Tetragonal Fe7Ga from first principles

Fe7Ga was modelled from Fe7Si (I4/mmm; itself a constructed crystal) by replacing Si by Sn, then replacing Sn by Ga.

r2SCAN: meta-GGA DFT (VASP), gave the structure
PBEsol: plane-wave DFT (VASP), relaxed for itself
PET-OMat-S: machine-learned potential, relaxed for itself
TPSS: meta-GGA DFT (VASP), at the r2SCAN geometry

Computing times, on virtual CPUs of a shared Intel Xeon server
Method | k-points | One run
r2SCAN (VASP) | 9×9×9 | not given
r2SCAN (GPAW) | 9×9×9 | 9.2 min on 8 CPUs
PBEsol (VASP) | 9×9×9 | not given
TPSS (VASP) | 9×9×9 | not given
TASK (VASP) | 9×9×9 | not given
PET-OMat-S | n/a | under 1 s on 1 CPU
PBEsol+DMFT (w2dynamics) | 10×10×10 | not given
One run is the wall time to compute the 8-atom cell from scratch, at fixed geometry with those k-points, plus any analysis of its bands, orbitals and charges, which differs between methods. DMFT's k-points and times are for primitive cells, which can have fewer atoms, and one run covers its bands and all the iterations of its loop.

r2SCAN tends to overstate a metal's moments. The density of states is a broadened average over interpolated bands, and can be 20% or more from the value at the Fermi level itself. The spins were started parallel, and another order may lie lower.

Property | r2SCAN | PBEsol | PET-OMat-S | TPSS
Formation energy (eV/atom) | −0.070 | −0.058 | −0.045 | n/a
Spin moment per atom (μB) | 2.23 | 1.93 | n/a | 2.08
Volume per atom (Å³) | 11.87 | 11.25 | 11.74 | n/a
Bulk modulus (GPa) | n/a | n/a | 130 | n/a
Density of states at E_F (states/eV per atom) | 0.52 | 0.99 | n/a | 0.61

It has no band gap in r2SCAN, and the states at the Fermi level are mainly Fe d. Dynamical mean-field theory (PBEsol+DMFT in w2dynamics; U = 6.6 eV and J = 0.82 eV on Fe d) describes the paramagnet at 600 K. Such results depend on U and J. The paramagnet is a bad metal, in which d electrons of Fe scatter too strongly to form quasiparticles, so it has no mass enhancement. It has unscreened d moments of up to 2.3 μB.

At 0 K, PET-OMat-S finds no imaginary vibration in a supercell of 64 atoms.

data_Fe7Ga
_symmetry_space_group_name_H-M 'I4/mmm'
_symmetry_Int_Tables_number 139
_cell_length_a 4.064
_cell_length_b 4.064
_cell_length_c 11.504
_cell_angle_alpha 90
_cell_angle_beta 90
_cell_angle_gamma 90
loop_
_atom_site_label
_atom_site_fract_x
_atom_site_fract_y
_atom_site_fract_z
Ga1 0 0 0.5
Fe1 0 0 0
Fe2 0 0 0.2512
Fe3 0 0.5 0.1282